Relaxed surfaces of LiK2TlCl6 (Fm-3m)

Miller indices refer to the conventional cell with roughly a = 10.0 Å. A slab's termination, or an adsorbate's site, needn't be the most stable one. Unless it was free, the lattice is the bulk crystal's, which may come from another functional.

A (210) slab (30 Cl, 10 K, 5 Li and 5 Tl atoms), relaxed in r2SCAN+rVV10 with the first 14 atoms held:
50
Lattice="10.122 0 0 -5.061 11.3167 0 0 0 26.9101" pbc="T T F"
Cl 0 0.033 12.34
K -2.53 5.658 12.323
K 2.53 5.658 12.323
Cl 0 11.283 12.307
Cl 0 7.938 13.422
Li 0 2.263 13.455
Cl 2.493 2.263 13.455
Tl 5.061 2.263 13.455
Cl 7.629 2.263 13.455
Cl 5.061 7.905 13.488
Cl 0 4.493 14.57
Cl 5.061 4.56 14.603
K -2.53 10.185 14.587
K 2.53 10.185 14.587
Cl -0.45 2.164 7.959
K -2.353 8.171 8.254
Cl 7.505 5.013 8.72
Cl 2.648 3.833 8.791
Tl 0.012 4.369 8.861
Cl 0.474 6.775 8.852
Cl -0.318 10.5 8.867
Cl 5.287 10.124 8.965
Li 4.974 4.568 9.149
K 7.44 0.738 10.094
K 2.516 0.952 10.238
Cl 4.76 6.617 10.183
Li -0.013 9.316 10.793
Cl 5.327 3.183 11.023
Tl 5.018 8.988 11.19
Cl -2.434 8.73 11.279
Cl 2.414 9.092 11.285
Cl -0.052 3.869 11.353
Cl 0.052 0.658 15.557
Cl 2.647 6.751 15.625
Cl -2.627 7.113 15.631
Tl 0.043 6.855 15.72
Cl 4.795 1.344 15.887
Li 5.074 6.528 16.117
K 7.606 3.574 16.672
Cl 0.301 9.227 16.727
K 2.682 3.789 16.816
Li 0.087 11.275 17.761
Cl -0.226 5.719 17.945
Tl -0.012 0.158 18.049
Cl 5.379 5.344 18.043
Cl 7.474 0.694 18.119
Cl 4.587 9.069 18.058
Cl -2.444 10.83 18.19
K -2.708 7.673 18.656
Cl 0.45 2.362 18.951

A (210) slab (30 Cl, 10 K, 5 Li and 5 Tl atoms), relaxed in r2SCAN+rVV10 with the first 20 atoms held:
50
Lattice="10.122 0 0 -5.061 11.3167 0 0 0 28.0584" pbc="T T F"
Cl 5.061 1.148 12.307
Cl -2.493 6.79 12.34
Li 0 6.79 12.34
Cl 2.493 6.79 12.34
Tl 5.061 6.79 12.34
Cl 0 1.115 12.373
K 2.53 3.395 13.472
K 7.591 3.395 13.472
Cl 0 9.02 13.455
Cl 5.061 9.087 13.488
Li 0 0 14.603
Cl 2.493 0 14.603
Tl 5.061 0 14.603
Cl 7.629 0 14.603
Cl 5.061 5.642 14.637
Cl 0 5.675 14.57
Cl 0 2.23 15.718
K -2.53 7.922 15.735
K 2.53 7.922 15.735
Cl 5.061 2.297 15.752
Cl 0 3.794 7.964
Cl 5.061 11.163 9.085
K -2.184 5.586 9.496
K 2.184 5.586 9.496
Tl 0 2.174 9.911
Cl 2.694 2.231 9.963
Cl 7.428 2.231 9.963
Cl 5.061 7.833 10.011
Cl 0 7.766 10.085
Li 5.061 2.321 10.295
Cl 5.061 4.49 11.147
K -2.712 10.152 11.348
K 2.712 10.152 11.348
Cl 0 4.329 11.439
Li 5.061 4.584 16.746
Cl 5.061 10.014 16.724
Cl 2.638 4.5 16.835
Cl 7.484 4.5 16.835
Tl 0 4.567 16.962
Cl 0 10.47 17.04
K 2.216 1.049 17.732
K 7.906 1.049 17.732
Cl 0 7.02 17.665
Cl 5.061 6.793 18.659
Li 0 8.941 18.921
Cl 0 3.255 19.068
Tl 5.061 9.166 19.178
Cl -2.409 9.319 19.163
Cl 2.409 9.319 19.163
Cl 0 0.015 20.267

A (111) slab (36 Cl, 12 K, 6 Li and 6 Tl atoms), relaxed in r2SCAN+rVV10 with the first 38 atoms held:
60
Lattice="7.1573 0 0 0 12.3969 0 0 0 33.0918" pbc="T T F"
K 0 0 12.163
Cl 1.763 3.114 12.184
Cl 5.394 3.114 12.184
Cl 0 6.168 12.184
K 3.579 6.198 12.163
Cl 1.816 9.313 12.184
Cl 5.342 9.313 12.184
Cl 3.579 12.366 12.184
Li 0 4.132 13.624
Li 3.579 10.331 13.624
Cl 0 2.097 15.063
K 3.579 2.066 15.085
Cl 1.763 5.15 15.063
Cl 5.394 5.15 15.063
K 0 8.265 15.085
Cl 3.579 8.295 15.063
Cl 1.816 11.349 15.063
Cl 5.342 11.349 15.063
Tl 0 0 16.546
Tl 3.579 6.198 16.546
Cl 1.816 1.048 18.028
Cl 5.342 1.048 18.028
K 0 4.132 18.007
Cl 3.579 4.102 18.028
Cl 1.763 7.247 18.028
Cl 5.394 7.247 18.028
Cl 0 10.3 18.028
K 3.579 10.331 18.007
Li 3.579 2.066 19.468
Li 0 8.265 19.468
K 0 0 20.929
Cl 3.579 0.03 20.907
Cl 1.816 3.084 20.907
Cl 5.342 3.084 20.907
Cl 0 6.229 20.907
K 3.579 6.198 20.929
Cl 1.763 9.282 20.907
Cl 5.394 9.282 20.907
Li 0 12.245 8.355
Cl 0 10.064 8.731
Cl 1.815 0.751 9.228
Cl 5.343 0.751 9.228
Cl 3.579 4.016 9.16
Cl 1.891 7.101 9.347
Cl 5.267 7.101 9.347
K 3.579 10.067 9.641
K 0 4.359 9.666
Tl 0 8.208 10.586
Tl 3.579 2.059 10.663
Tl 3.579 10.338 22.429
Tl 0 4.189 22.506
K 0 8.038 23.426
K 3.579 2.329 23.451
Cl 1.891 5.296 23.745
Cl 5.267 5.296 23.745
Cl 3.579 8.381 23.932
Cl 1.815 11.646 23.863
Cl 5.343 11.646 23.863
Cl 0 2.333 24.361
Li 0 0.152 24.736

A (110) slab (18 Cl, 6 K, 3 Li and 3 Tl atoms), relaxed in r2SCAN+rVV10 with the first 14 atoms held:
30
Lattice="7.1573 0 0 0 10.122 0 0 0 26.3487" pbc="T T F"
Cl 1.763 0 11.411
Cl 5.394 0 11.411
Cl 1.816 5.061 11.359
Cl 5.342 5.061 11.359
Li 0 0 13.174
Cl 0 2.493 13.174
K 3.579 2.53 13.174
Tl 0 5.061 13.174
Cl 0 7.629 13.174
K 3.579 7.591 13.174
Cl 1.763 0 14.937
Cl 5.394 0 14.937
Cl 1.816 5.061 14.99
Cl 5.342 5.061 14.99
Cl 1.629 0 7.891
Cl 5.528 0 7.891
Tl 3.579 0 9.416
Cl 3.579 2.679 9.584
Cl 3.579 7.443 9.584
K 0 2.111 9.801
Li 3.579 5.061 9.834
K 0 8.011 9.801
K 0 2.111 16.548
Li 3.579 5.061 16.515
K 0 8.011 16.548
Cl 3.579 2.679 16.764
Cl 3.579 7.443 16.764
Tl 3.579 0 16.933
Cl 1.629 0 18.458
Cl 5.528 0 18.458

A (211) slab (30 Cl, 10 K, 5 Li and 5 Tl atoms), relaxed in r2SCAN+rVV10 with the first 14 atoms held:
50
Lattice="7.1573 0 0 0 17.5318 0 0 0 25.9211" pbc="T T F"
Cl 1.763 7.283 11.912
Cl 5.394 7.283 11.912
Cl 1.816 16.092 11.943
Cl 5.342 16.092 11.943
Cl 0 4.404 12.93
Li 3.579 0 12.961
K 3.579 4.383 12.961
Tl 3.579 8.766 12.961
Cl 0 13.127 12.991
K 3.579 13.149 12.961
Cl 1.816 1.439 13.978
Cl 5.342 1.439 13.978
Cl 1.763 10.248 14.009
Cl 5.394 10.248 14.009
Cl 1.777 1.389 7.94
Cl 5.38 1.389 7.94
Tl 3.579 2.835 8.832
Cl 0 8.077 8.828
Cl 0 16.018 8.867
K 3.579 7.251 9.161
K 3.579 16.448 9.211
Li 3.579 11.825 9.299
Cl 1.858 4.636 9.505
Cl 5.299 4.636 9.505
Cl 1.764 12.947 9.834
Cl 5.393 12.947 9.834
Li 0 6.185 10.031
Cl 3.579 9.99 10.592
K 0 1.348 10.796
Tl 0 14.572 10.892
Cl 3.579 1.694 11.135
K 0 10.217 11.083
K 0 7.315 14.838
Cl 3.579 15.838 14.786
Tl 0 2.96 15.029
K 0 16.184 15.126
Cl 3.579 7.542 15.329
Li 0 11.347 15.89
Cl 1.764 4.585 16.087
Cl 5.393 4.585 16.087
Cl 1.858 12.896 16.416
Cl 5.299 12.896 16.416
Li 3.579 5.707 16.622
K 3.579 1.084 16.71
K 3.579 10.281 16.76
Cl 0 1.514 17.054
Cl 0 9.455 17.093
Tl 3.579 14.697 17.089
Cl 1.777 16.142 17.981
Cl 5.38 16.142 17.981

A (100) slab (18 Cl, 6 K, 3 Li and 3 Tl atoms), relaxed in r2SCAN+rVV10 with the first 14 atoms held:
30
Lattice="7.1573 0 0 0 7.1573 0 0 0 30.8175" pbc="T T F"
Cl 3.579 3.579 12.841
Cl 0 0 12.916
K 3.579 0 12.878
K 0 3.579 12.878
Li 0 0 15.409
Cl 1.763 1.763 15.409
Cl 5.394 1.763 15.409
Tl 3.579 3.579 15.409
Cl 1.763 5.394 15.409
Cl 5.394 5.394 15.409
Cl 0 0 17.902
K 3.579 0 17.939
K 0 3.579 17.939
Cl 3.579 3.579 17.977
Cl 0 0 7.768
K 3.579 0 8.503
Tl 0 0 10.278
Cl 1.866 1.81 10.399
Cl 5.292 1.81 10.399
Cl 1.866 5.347 10.399
Cl 5.292 5.347 10.399
Li 3.579 3.579 10.539
Li 3.579 3.579 20.278
Cl 1.866 1.81 20.418
Cl 5.292 1.81 20.418
Cl 1.866 5.347 20.418
Cl 5.292 5.347 20.418
Tl 0 0 20.539
K 3.579 0 22.314
Cl 0 0 23.05

A (111) slab (48 Cl, 16 K, 8 Li and 8 Tl atoms), relaxed in r2SCAN+rVV10 with the first 22 atoms held:
80
Lattice="7.1573 0 0 0 12.3969 0 0 0 38.9357" pbc="T T F"
Tl 0 0 16.546
Tl 3.579 6.198 16.546
Cl 1.816 1.048 18.028
Cl 5.342 1.048 18.028
K 0 4.132 18.007
Cl 3.579 4.102 18.028
Cl 1.763 7.247 18.028
Cl 5.394 7.247 18.028
Cl 0 10.3 18.028
K 3.579 10.331 18.007
Li 3.579 2.066 19.468
Li 0 8.265 19.468
K 0 0 20.929
Cl 3.579 0.03 20.907
Cl 1.816 3.084 20.907
Cl 5.342 3.084 20.907
Cl 0 6.229 20.907
K 3.579 6.198 20.929
Cl 1.763 9.282 20.907
Cl 5.394 9.282 20.907
Tl 0 4.132 22.39
Tl 3.579 10.331 22.39
Cl 0 9.741 8.446
Li 0 11.954 8.677
Cl 3.579 3.637 8.805
K 3.579 9.88 9.352
K 0 4.362 9.508
Cl 1.831 0.42 9.587
Cl 5.326 0.42 9.587
Cl 1.88 6.908 9.628
Cl 5.278 6.908 9.628
Tl 3.579 2.07 10.706
Tl 0 8.255 10.668
Cl 1.76 9.783 11.874
Cl 5.398 9.783 11.874
Cl 1.724 3.454 11.953
Cl 5.433 3.454 11.953
K 3.579 6.124 12.29
K 0 0.084 12.373
Cl 3.579 0.501 12.715
Cl 0 6.668 12.752
Li 0 4.356 13.535
Li 3.579 10.468 13.467
Cl 3.579 8.112 14.835
Cl 0 1.952 14.911
Cl 1.761 4.927 15.216
Cl 5.396 4.927 15.216
Cl 1.828 11.154 15.188
Cl 5.329 11.154 15.188
K 0 8.393 15.331
K 3.579 2.175 15.364
K 3.579 1.938 23.604
K 0 8.156 23.572
Cl 1.817 5.403 23.72
Cl 5.34 5.403 23.72
Cl 1.75 11.574 23.748
Cl 5.407 11.574 23.748
Cl 3.579 8.379 24.024
Cl 0 2.219 24.101
Li 3.579 5.975 25.401
Li 0 12.26 25.468
Cl 3.579 3.662 26.184
Cl 0 9.83 26.221
K 0 4.206 26.646
K 3.579 10.246 26.563
Cl 1.854 6.876 26.983
Cl 5.303 6.876 26.983
Cl 1.819 0.548 27.062
Cl 5.338 0.548 27.062
Tl 0 8.261 28.229
Tl 3.579 2.076 28.267
Cl 1.699 3.423 29.308
Cl 5.458 3.423 29.308
Cl 1.747 9.91 29.349
Cl 5.41 9.91 29.349
K 3.579 5.968 29.428
K 0 0.451 29.584
Cl 0 6.694 30.131
Li 3.579 10.774 30.259
Cl 3.579 0.59 30.49

A (110) slab (30 Cl, 10 K, 5 Li and 5 Tl atoms), relaxed in r2SCAN+rVV10 with the first 14 atoms held:
50
Lattice="7.1573 0 0 0 10.122 0 0 0 33.506" pbc="T T F"
Cl 1.763 0 14.937
Cl 5.394 0 14.937
Cl 1.816 5.061 14.99
Cl 5.342 5.061 14.99
Tl 3.579 0 16.753
K 0 2.53 16.753
Cl 3.579 2.568 16.753
Li 3.579 5.061 16.753
K 0 7.591 16.753
Cl 3.579 7.554 16.753
Cl 1.816 5.061 18.516
Cl 5.342 5.061 18.516
Cl 1.763 0 18.569
Cl 5.394 0 18.569
Cl 1.603 0 7.901
Cl 5.555 0 7.901
Tl 3.579 0 9.366
Cl 3.579 2.678 9.586
Cl 3.579 7.444 9.586
K 0 2.151 9.863
Li 3.579 5.061 9.894
K 0 7.971 9.863
Cl 1.719 5.061 11.29
Cl 5.439 5.061 11.29
Cl 1.855 0 11.438
Cl 5.302 0 11.438
Li 0 0 13.13
K 3.579 2.381 13.105
K 3.579 7.741 13.105
Cl 0 2.485 13.19
Tl 0 5.061 13.203
Cl 0 7.636 13.19
Cl 0 2.485 20.316
Tl 0 5.061 20.303
Cl 0 7.636 20.316
Li 0 0 20.376
K 3.579 2.381 20.401
K 3.579 7.741 20.401
Cl 1.855 0 22.068
Cl 5.302 0 22.068
Cl 1.719 5.061 22.216
Cl 5.439 5.061 22.216
K 0 2.151 23.643
Li 3.579 5.061 23.612
K 0 7.971 23.643
Cl 3.579 2.678 23.92
Cl 3.579 7.444 23.92
Tl 3.579 0 24.14
Cl 1.603 0 25.605
Cl 5.555 0 25.605
